Relaxed structures: Cd(0001) on NaCl(110) (rock salt structure)

The metal film is strained to fit the substrate, and the learned potential PET-MAD placed it. DFT then relaxed the substrate's upper half and the film's two nearest planes, with the rest of the film rigid.

The interface (68 Cd, 30 Cl and 30 Na atoms), relaxed in r2SCAN+rVV10:
128
Lattice="7.8732 0 0 0 16.7015 0 0 0 30.5613" pbc="T T F"
Cl 1.975 0 5.5
Cl 5.912 0 5.5
Cl 1.975 5.567 5.5
Cl 5.912 5.567 5.5
Cl 1.975 11.134 5.5
Cl 5.912 11.134 5.5
Na 1.963 2.788 5.679
Na 5.899 2.788 5.679
Na 1.963 8.355 5.679
Na 5.899 8.355 5.679
Na 1.963 13.923 5.679
Na 5.899 13.923 5.679
Na 0.01 0.002 7.423
Na 3.946 0.002 7.423
Na 0.01 5.569 7.423
Na 3.946 5.569 7.423
Na 0.01 11.137 7.423
Na 3.946 11.137 7.423
Cl 0 2.784 7.505
Cl 3.936 2.784 7.505
Cl 0 8.351 7.505
Cl 3.936 8.351 7.505
Cl 0 13.918 7.505
Cl 3.936 13.918 7.505
Cl 1.968 0 9.481
Cl 5.905 0 9.481
Na 1.968 2.784 9.481
Na 5.905 2.784 9.481
Cl 1.968 5.567 9.481
Cl 5.905 5.567 9.481
Na 1.968 8.351 9.481
Na 5.905 8.351 9.481
Cl 1.968 11.134 9.481
Cl 5.905 11.134 9.481
Na 1.968 13.918 9.481
Na 5.905 13.918 9.481
Cl 0.009 2.788 11.511
Cl 3.945 2.783 11.504
Na -0.001 5.569 11.521
Na 3.93 5.569 11.503
Cl 7.867 8.347 11.501
Cl 3.935 8.351 11.497
Na 3.929 11.138 11.516
Na 7.861 11.138 11.518
Cl 0.005 13.921 11.49
Cl 3.943 13.919 11.486
Na 0.027 16.7 11.519
Na 3.947 16.698 11.513
Cl 2.006 0.024 13.446
Na 5.915 2.742 13.403
Na 1.983 2.798 13.414
Na 5.898 8.342 13.404
Na 1.965 8.403 13.389
Cl 5.886 11.108 13.446
Cl 1.947 11.181 13.447
Na 5.909 13.867 13.379
Na 1.982 13.957 13.38
Cl 5.876 5.537 13.455
Cl 1.98 5.609 13.454
Cl 5.935 16.653 13.457
Cd 5.242 5.249 16.406
Cd 2.45 6.195 16.45
Cd 6.139 16.072 16.453
Cd 3.362 0.326 16.6
Cd 4.309 11.125 16.607
Cd 1.525 12.087 16.558
Cd 0.59 1.302 16.742
Cd 7.084 10.154 16.688
Cd 5.693 2.307 16.834
Cd 2.924 3.284 16.815
Cd 0.132 4.262 16.762
Cd 7.555 7.2 16.766
Cd 4.762 8.166 16.808
Cd 1.998 9.152 16.821
Cd 6.622 13.103 16.788
Cd 3.834 14.079 16.755
Cd 1.038 15.061 16.758
Cd 1.677 0.025 19.48
Cd 6.765 1.001 19.492
Cd 3.987 1.989 19.501
Cd 1.208 2.979 19.515
Cd 6.303 3.97 19.494
Cd 3.538 4.952 19.46
Cd 0.768 5.929 19.47
Cd 5.846 6.893 19.483
Cd 3.074 7.878 19.502
Cd 0.289 8.876 19.505
Cd 5.385 9.86 19.493
Cd 2.605 10.847 19.467
Cd 7.7 11.824 19.499
Cd 4.91 12.803 19.487
Cd 2.131 13.78 19.489
Cd 7.223 14.774 19.484
Cd 4.457 15.751 19.466
Cd 3.385 0.34 22.17
Cd 0.606 1.322 22.17
Cd 5.701 2.304 22.17
Cd 2.922 3.287 22.17
Cd 0.143 4.269 22.17
Cd 5.238 5.252 22.17
Cd 2.459 6.234 22.17
Cd 7.553 7.217 22.17
Cd 4.774 8.199 22.17
Cd 1.996 9.182 22.17
Cd 7.09 10.164 22.17
Cd 4.311 11.146 22.17
Cd 1.533 12.129 22.17
Cd 6.627 13.111 22.17
Cd 3.848 14.094 22.17
Cd 1.069 15.076 22.17
Cd 6.164 16.059 22.17
Cd 1.687 0.012 24.955
Cd 6.781 0.995 24.955
Cd 4.003 1.977 24.955
Cd 1.224 2.959 24.955
Cd 6.318 3.942 24.955
Cd 3.539 4.924 24.955
Cd 0.761 5.907 24.955
Cd 5.855 6.889 24.955
Cd 3.076 7.872 24.955
Cd 0.297 8.854 24.955
Cd 5.392 9.837 24.955
Cd 2.613 10.819 24.955
Cd 7.708 11.801 24.955
Cd 4.929 12.784 24.955
Cd 2.15 13.766 24.955
Cd 7.244 14.749 24.955
Cd 4.466 15.731 24.955

The strained film alone (68 Cd atoms), relaxed in r2SCAN+rVV10:
68
Lattice="7.8732 0 0 0 16.7015 0 0 0 30.5613" pbc="T T F"
Cd 3.375 0.327 16.721
Cd 5.231 5.244 16.706
Cd 2.455 6.219 16.714
Cd 7.079 10.156 16.74
Cd 4.302 11.136 16.725
Cd 1.524 12.113 16.724
Cd 6.154 16.048 16.713
Cd 0.599 1.308 16.758
Cd 5.694 2.293 16.784
Cd 2.914 3.272 16.777
Cd 0.137 4.258 16.76
Cd 7.547 7.208 16.763
Cd 4.764 8.19 16.779
Cd 1.985 9.171 16.784
Cd 6.619 13.099 16.773
Cd 3.839 14.082 16.767
Cd 1.06 15.064 16.764
Cd 1.677 0.025 19.501
Cd 6.768 1.004 19.503
Cd 3.987 1.99 19.506
Cd 1.209 2.974 19.511
Cd 6.305 3.957 19.499
Cd 3.535 4.94 19.491
Cd 0.762 5.922 19.495
Cd 5.851 6.893 19.501
Cd 3.073 7.88 19.507
Cd 0.291 8.868 19.509
Cd 5.386 9.848 19.503
Cd 2.606 10.833 19.498
Cd 7.7 11.815 19.504
Cd 4.918 12.794 19.505
Cd 2.139 13.778 19.503
Cd 7.232 14.765 19.5
Cd 4.458 15.745 19.496
Cd 3.385 0.34 22.17
Cd 0.606 1.322 22.17
Cd 5.701 2.304 22.17
Cd 2.922 3.287 22.17
Cd 0.143 4.269 22.17
Cd 5.238 5.252 22.17
Cd 2.459 6.234 22.17
Cd 7.553 7.217 22.17
Cd 4.774 8.199 22.17
Cd 1.996 9.182 22.17
Cd 7.09 10.164 22.17
Cd 4.311 11.146 22.17
Cd 1.533 12.129 22.17
Cd 6.627 13.111 22.17
Cd 3.848 14.094 22.17
Cd 1.069 15.076 22.17
Cd 6.164 16.059 22.17
Cd 1.687 0.012 24.955
Cd 6.781 0.995 24.955
Cd 4.003 1.977 24.955
Cd 1.224 2.959 24.955
Cd 6.318 3.942 24.955
Cd 3.539 4.924 24.955
Cd 0.761 5.907 24.955
Cd 5.855 6.889 24.955
Cd 3.076 7.872 24.955
Cd 0.297 8.854 24.955
Cd 5.392 9.837 24.955
Cd 2.613 10.819 24.955
Cd 7.708 11.801 24.955
Cd 4.929 12.784 24.955
Cd 2.15 13.766 24.955
Cd 7.244 14.749 24.955
Cd 4.466 15.731 24.955

The substrate's slab alone (30 Cl and 30 Na atoms), relaxed in r2SCAN+rVV10:
60
Lattice="7.8732 0 0 0 16.7015 0 0 0 30.5613" pbc="T T F"
Cl 1.975 0 5.5
Cl 5.912 0 5.5
Cl 1.975 5.567 5.5
Cl 5.912 5.567 5.5
Cl 1.975 11.134 5.5
Cl 5.912 11.134 5.5
Na 1.963 2.788 5.679
Na 5.899 2.788 5.679
Na 1.963 8.355 5.679
Na 5.899 8.355 5.679
Na 1.963 13.923 5.679
Na 5.899 13.923 5.679
Na 0.01 0.002 7.423
Na 3.946 0.002 7.423
Na 0.01 5.569 7.423
Na 3.946 5.569 7.423
Na 0.01 11.137 7.423
Na 3.946 11.137 7.423
Cl 0 2.784 7.505
Cl 3.936 2.784 7.505
Cl 0 8.351 7.505
Cl 3.936 8.351 7.505
Cl 0 13.918 7.505
Cl 3.936 13.918 7.505
Cl 1.968 0 9.481
Cl 5.905 0 9.481
Na 1.968 2.784 9.481
Na 5.905 2.784 9.481
Cl 1.968 5.567 9.481
Cl 5.905 5.567 9.481
Na 1.968 8.351 9.481
Na 5.905 8.351 9.481
Cl 1.968 11.134 9.481
Cl 5.905 11.134 9.481
Na 1.968 13.918 9.481
Na 5.905 13.918 9.481
Na 3.923 0.004 11.539
Na 7.859 0.004 11.539
Cl -0.001 2.785 11.452
Cl 3.936 2.785 11.452
Na 3.923 5.572 11.539
Na 7.859 5.572 11.539
Cl -0.001 8.352 11.452
Cl 3.936 8.352 11.452
Na 3.923 11.139 11.539
Na 7.859 11.139 11.539
Cl -0.001 13.919 11.452
Cl 3.936 13.919 11.452
Na 1.963 2.795 13.275
Na 5.899 2.795 13.275
Na 1.963 8.362 13.275
Na 5.899 8.362 13.275
Na 1.963 13.929 13.275
Na 5.899 13.929 13.275
Cl 1.954 0 13.451
Cl 5.89 0 13.451
Cl 1.954 5.567 13.451
Cl 5.89 5.567 13.451
Cl 1.954 11.134 13.451
Cl 5.89 11.134 13.451

The strained film alone (68 Cd atoms), relaxed in r2SCAN+rVV10:
68
Lattice="7.8732 0 0 0 16.7015 0 0 0 30.5613" pbc="T T F"
Cd 3.379 0.325 15.738
Cd 0.6 1.307 15.738
Cd 5.695 2.29 15.738
Cd 2.916 3.272 15.738
Cd 0.137 4.255 15.738
Cd 5.232 5.237 15.738
Cd 2.453 6.22 15.738
Cd 7.547 7.202 15.738
Cd 4.768 8.184 15.738
Cd 1.99 9.167 15.738
Cd 7.084 10.149 15.738
Cd 4.305 11.132 15.738
Cd 1.526 12.114 15.738
Cd 6.621 13.097 15.738
Cd 3.842 14.079 15.738
Cd 1.063 15.062 15.738
Cd 6.158 16.044 15.738
Cd 1.67 0.034 18.517
Cd 6.764 1.016 18.517
Cd 3.986 1.999 18.517
Cd 1.207 2.981 18.517
Cd 6.301 3.964 18.517
Cd 3.523 4.946 18.517
Cd 0.744 5.929 18.517
Cd 5.838 6.911 18.517
Cd 3.059 7.893 18.517
Cd 0.281 8.876 18.517
Cd 5.375 9.858 18.517
Cd 2.596 10.841 18.517
Cd 7.691 11.823 18.517
Cd 4.912 12.806 18.517
Cd 2.133 13.788 18.517
Cd 7.228 14.771 18.518
Cd 4.449 15.753 18.517
Cd 3.374 0.335 21.213
Cd 0.596 1.317 21.213
Cd 5.69 2.3 21.213
Cd 2.911 3.282 21.213
Cd 0.132 4.265 21.213
Cd 5.227 5.247 21.213
Cd 2.448 6.23 21.213
Cd 7.543 7.212 21.213
Cd 4.764 8.194 21.213
Cd 1.985 9.177 21.213
Cd 7.079 10.159 21.213
Cd 4.301 11.142 21.213
Cd 1.522 12.124 21.213
Cd 6.616 13.107 21.213
Cd 3.837 14.089 21.213
Cd 1.059 15.072 21.213
Cd 6.153 16.054 21.213
Cd 1.676 0.007 23.998
Cd 6.771 0.99 23.998
Cd 3.992 1.972 23.998
Cd 1.213 2.955 23.998
Cd 6.307 3.937 23.998
Cd 3.529 4.92 23.998
Cd 0.75 5.902 23.998
Cd 5.844 6.885 23.998
Cd 3.066 7.867 23.998
Cd 0.287 8.849 23.998
Cd 5.381 9.832 23.998
Cd 2.602 10.814 23.998
Cd 7.697 11.797 23.998
Cd 4.918 12.779 23.998
Cd 2.139 13.762 23.998
Cd 7.234 14.744 23.998
Cd 4.455 15.727 23.998
